Relaxed crystal structures

TaCo2 (Fd-3m), relaxed in r2SCAN:
{"group": "Fd-3m", "origin": 2, "cell": {"a": 6.754}, "sites": [["Ta", "8a", 0.125, 0.125, 0.125], ["Co", "16d", 0.5, 0.5, 0.5]]}

WBe2 (Fd-3m), relaxed in r2SCAN:
{"group": "Fd-3m", "origin": 2, "cell": {"a": 6.292}, "sites": [["W", "8a", 0.125, 0.125, 0.125], ["Be", "16d", 0.5, 0.5, 0.5]]}

ReBe2 (Fd-3m), relaxed in r2SCAN:
{"group": "Fd-3m", "origin": 2, "cell": {"a": 6.159}, "sites": [["Re", "8a", 0.125, 0.125, 0.125], ["Be", "16d", 0.5, 0.5, 0.5]]}

OsBe2 (Fd-3m), relaxed in r2SCAN:
{"group": "Fd-3m", "origin": 2, "cell": {"a": 6.122}, "sites": [["Os", "8a", 0.125, 0.125, 0.125], ["Be", "16d", 0.5, 0.5, 0.5]]}

OsBe2 (P-62m), relaxed in r2SCAN:
{"group": "P-62m", "cell": {"a": 6.756, "c": 2.468}, "sites": [["Os", "2c", "1/3", "2/3", 0], ["Os", "1b", 0, 0, 0.5], ["Be", "3f", 0.3065, 0, 0], ["Be", "3g", 0.6358, 0, 0.5]]}

HfOs2 (Fd-3m), relaxed in r2SCAN:
{"group": "Fd-3m", "origin": 2, "cell": {"a": 7.351}, "sites": [["Hf", "8a", 0.125, 0.125, 0.125], ["Os", "16d", 0.5, 0.5, 0.5]]}
